Relaxed structures: Fm-3m KBr(100) on Fm-3m TmN(100)

5 cells of KBr(100) on 9 of TmN(100), with [031] along [011]; the film is strained by −2.1% and −2.1% in the plane and +0.5% along its normal. The learned potential PET-MAD placed the film on the substrate, for up to three pairs of terminations. DFT then relaxed up to 6 Å on each side of the interface, with the rest of the substrate held and the rest of the film rigid, and the same atoms of each slab alone.

The interface (30 Br, 30 K, 90 N and 90 Tm atoms), relaxed in r2SCAN+rVV10:
240
Lattice="10.1324 0 0 0 10.1324 0 0 0 56" pbc="T T F"
Tm 1.689 1.687 7.208
Tm 5.066 1.687 7.208
Tm 8.444 1.687 7.208
Tm 1.689 5.064 7.208
Tm 5.066 5.064 7.208
Tm 8.444 5.064 7.208
Tm 1.689 8.442 7.208
Tm 5.066 8.442 7.208
Tm 8.444 8.442 7.208
N 3.374 3.375 7.26
N 6.752 3.375 7.26
N 10.129 3.375 7.26
N 3.374 6.753 7.26
N 6.752 6.753 7.26
N 10.129 6.753 7.26
N 3.374 10.13 7.26
N 6.752 10.13 7.26
N 10.129 10.13 7.26
Tm 0.001 -0.001 9.629
Tm 3.379 -0.001 9.629
Tm 6.756 -0.001 9.629
N 1.686 1.689 9.611
N 5.063 1.689 9.611
N 8.441 1.689 9.611
Tm 0.001 3.377 9.629
Tm 3.379 3.377 9.629
Tm 6.756 3.377 9.629
N 1.686 5.067 9.611
N 5.063 5.067 9.611
N 8.441 5.067 9.611
Tm 0.001 6.754 9.629
Tm 3.379 6.754 9.629
Tm 6.756 6.754 9.629
N 1.686 8.444 9.611
N 5.063 8.444 9.611
N 8.441 8.444 9.611
N 0 0 12.121
N 3.378 0 12.121
N 6.755 0 12.121
Tm 1.689 1.689 12.121
Tm 5.066 1.689 12.121
Tm 8.444 1.689 12.121
N 0 3.378 12.121
N 3.378 3.378 12.121
N 6.755 3.378 12.121
Tm 1.689 5.066 12.121
Tm 5.066 5.066 12.121
Tm 8.444 5.066 12.121
N 0 6.755 12.121
N 3.378 6.755 12.121
N 6.755 6.755 12.121
Tm 1.689 8.444 12.121
Tm 5.066 8.444 12.121
Tm 8.444 8.444 12.121
Tm 0 0 14.509
Tm 3.378 0 14.509
Tm 6.755 0 14.509
N 1.689 1.689 14.509
N 5.066 1.689 14.509
N 8.444 1.689 14.509
Tm 0 3.378 14.509
Tm 3.378 3.378 14.509
Tm 6.755 3.378 14.509
N 1.689 5.066 14.509
N 5.066 5.066 14.509
N 8.444 5.066 14.509
Tm 0 6.755 14.509
Tm 3.378 6.755 14.509
Tm 6.755 6.755 14.509
N 1.689 8.444 14.509
N 5.066 8.444 14.509
N 8.444 8.444 14.509
N 0 0 16.897
N 3.378 0 16.897
N 6.755 0 16.897
Tm 1.689 1.689 16.897
Tm 5.066 1.689 16.897
Tm 8.444 1.689 16.897
N 0 3.378 16.897
N 3.378 3.378 16.897
N 6.755 3.378 16.897
Tm 1.689 5.066 16.897
Tm 5.066 5.066 16.897
Tm 8.444 5.066 16.897
N 0 6.755 16.897
N 3.378 6.755 16.897
N 6.755 6.755 16.897
Tm 1.689 8.444 16.897
Tm 5.066 8.444 16.897
Tm 8.444 8.444 16.897
Tm 0 0 19.286
Tm 3.378 0 19.286
Tm 6.755 0 19.286
N 1.689 1.689 19.286
N 5.066 1.689 19.286
N 8.444 1.689 19.286
Tm 0 3.378 19.286
Tm 3.378 3.378 19.286
Tm 6.755 3.378 19.286
N 1.689 5.066 19.286
N 5.066 5.066 19.286
N 8.444 5.066 19.286
Tm 0 6.755 19.286
Tm 3.378 6.755 19.286
Tm 6.755 6.755 19.286
N 1.689 8.444 19.286
N 5.066 8.444 19.286
N 8.444 8.444 19.286
N 0 0 21.674
N 3.378 0 21.674
N 6.755 0 21.674
Tm 1.689 1.689 21.674
Tm 5.066 1.689 21.674
Tm 8.444 1.689 21.674
N 0 3.378 21.674
N 3.378 3.378 21.674
N 6.755 3.378 21.674
Tm 1.689 5.066 21.674
Tm 5.066 5.066 21.674
Tm 8.444 5.066 21.674
N 0 6.755 21.674
N 3.378 6.755 21.674
N 6.755 6.755 21.674
Tm 1.689 8.444 21.674
Tm 5.066 8.444 21.674
Tm 8.444 8.444 21.674
Tm 0 0 24.062
Tm 3.378 0 24.062
Tm 6.755 0 24.062
N 1.689 1.689 24.062
N 5.066 1.689 24.062
N 8.444 1.689 24.062
Tm 0 3.378 24.062
Tm 3.378 3.378 24.062
Tm 6.755 3.378 24.062
N 1.689 5.066 24.062
N 5.066 5.066 24.062
N 8.444 5.066 24.062
Tm 0 6.755 24.062
Tm 3.378 6.755 24.062
Tm 6.755 6.755 24.062
N 1.689 8.444 24.062
N 5.066 8.444 24.062
N 8.444 8.444 24.062
Tm 5.068 1.69 26.428
Tm 1.695 5.062 26.447
Tm 8.437 5.062 26.444
Tm 1.694 8.447 26.448
Tm 8.443 8.452 26.446
N 0.007 0.008 26.472
N 3.37 0.001 26.462
Tm 1.67 1.691 26.459
Tm 8.46 1.684 26.462
N 3.38 3.385 26.464
N 6.761 3.377 26.466
N 10.122 3.37 26.472
Tm 5.067 5.084 26.462
N 3.384 6.746 26.472
N 0.002 6.755 26.45
N 6.746 6.764 26.472
Tm 5.061 8.425 26.458
N 6.756 10.126 26.464
Tm 3.38 0.014 28.739
N 5.069 1.684 28.689
Tm 3.39 3.372 28.748
N 1.667 5.05 28.731
N 8.431 5.093 28.724
Tm 0 6.753 28.703
N 1.698 8.424 28.736
N 8.47 8.45 28.731
Tm 6.741 10.131 28.747
N 1.7 1.722 28.776
N 8.429 1.662 28.791
Tm 6.753 3.366 28.752
Tm 10.119 3.4 28.82
N 5.094 5.057 28.792
Tm 3.357 6.745 28.842
Tm 6.776 6.772 28.819
N 5.034 8.459 28.775
Tm 0.015 10.114 28.842
Br 9.107 3.837 32.137
Br 2.98 5.962 32.102
Br 7 7.854 32.126
Br 0.864 9.947 32.096
K 8.018 0.866 32.169
K 1.956 2.812 32.186
K 5.96 4.863 32.165
K 4.015 8.935 32.191
Br 4.977 1.847 32.334
K 10.044 6.905 32.268
K 9.033 3.858 35.449
K 2.966 5.893 35.441
K 7.001 7.92 35.446
K 0.928 9.956 35.44
Br 8.025 0.818 35.471
K 4.984 1.844 35.524
Br 1.939 2.862 35.474
Br 6.003 4.886 35.471
Br 10.052 6.907 35.491
Br 3.959 8.932 35.475
K 8.021 0.829 38.752
Br 4.982 1.842 38.752
K 1.942 2.856 38.752
Br 9.035 3.869 38.752
K 5.995 4.882 38.752
Br 2.955 5.895 38.752
K 10.048 6.909 38.752
Br 7.008 7.922 38.752
K 3.968 8.935 38.752
Br 0.929 9.948 38.752
Br 8.021 0.829 42.042
K 4.982 1.842 42.042
Br 1.942 2.856 42.042
K 9.035 3.869 42.042
Br 5.995 4.882 42.042
K 2.955 5.895 42.042
Br 10.048 6.909 42.042
K 7.008 7.922 42.042
Br 3.968 8.935 42.042
K 0.929 9.948 42.042
K 8.031 0.83 45.331
Br 4.99 1.843 45.322
K 1.952 2.857 45.331
Br 9.043 3.869 45.322
K 6.005 4.883 45.331
Br 2.963 5.896 45.322
K 10.058 6.91 45.331
Br 7.016 7.922 45.322
K 3.979 8.936 45.331
Br 0.937 9.949 45.322
Br 8.025 0.825 48.624
K 4.987 1.837 48.596
Br 1.946 2.851 48.624
K 9.04 3.864 48.596
Br 5.999 4.878 48.624
K 2.96 5.89 48.596
Br 10.052 6.904 48.624
K 7.013 7.917 48.596
Br 3.973 8.931 48.624
K 0.934 9.943 48.596

The strained slab of Fm-3m KBr(100) alone (30 Br and 30 K atoms), relaxed in r2SCAN+rVV10:
60
Lattice="10.1324 0 0 0 10.1324 0 0 0 30.24" pbc="T T F"
K 8.02 0.834 6.92
Br 4.979 1.846 6.898
K 1.941 2.862 6.918
Br 9.031 3.875 6.898
K 5.992 4.885 6.924
Br 2.954 5.896 6.893
K 10.04 6.914 6.946
Br 7.003 7.926 6.901
K 3.965 8.932 6.922
Br 0.928 9.953 6.895
Br 8.022 0.84 10.198
K 4.982 1.853 10.185
Br 1.94 2.863 10.195
K 9.038 3.879 10.189
Br 5.997 4.89 10.197
K 2.956 5.902 10.186
Br 10.048 6.917 10.194
K 7.01 7.933 10.188
Br 3.967 8.945 10.198
K 0.929 9.954 10.185
K 8.015 0.841 13.475
Br 4.975 1.854 13.475
K 1.935 2.867 13.475
Br 9.028 3.88 13.475
K 5.988 4.894 13.475
Br 2.949 5.907 13.475
K 10.041 6.92 13.475
Br 7.002 7.933 13.475
K 3.962 8.947 13.475
Br 0.922 9.96 13.475
Br 8.015 0.841 16.765
K 4.975 1.854 16.765
Br 1.935 2.867 16.765
K 9.028 3.88 16.765
Br 5.988 4.894 16.765
K 2.949 5.907 16.765
Br 10.041 6.92 16.765
K 7.002 7.933 16.765
Br 3.962 8.947 16.765
K 0.922 9.96 16.765
Br 4.983 1.854 20.045
Br 9.036 3.881 20.045
Br 2.957 5.907 20.045
Br 7.01 7.934 20.045
Br 0.93 9.96 20.045
K 8.025 0.842 20.055
K 1.946 2.868 20.055
K 5.998 4.895 20.055
K 10.051 6.921 20.055
K 3.972 8.948 20.055
Br 8.019 0.836 23.347
K 4.98 1.849 23.319
Br 1.94 2.863 23.347
K 9.033 3.875 23.319
Br 5.992 4.889 23.347
K 2.954 5.902 23.319
Br 10.045 6.916 23.347
K 7.006 7.928 23.319
Br 3.966 8.942 23.347
K 0.927 9.955 23.319
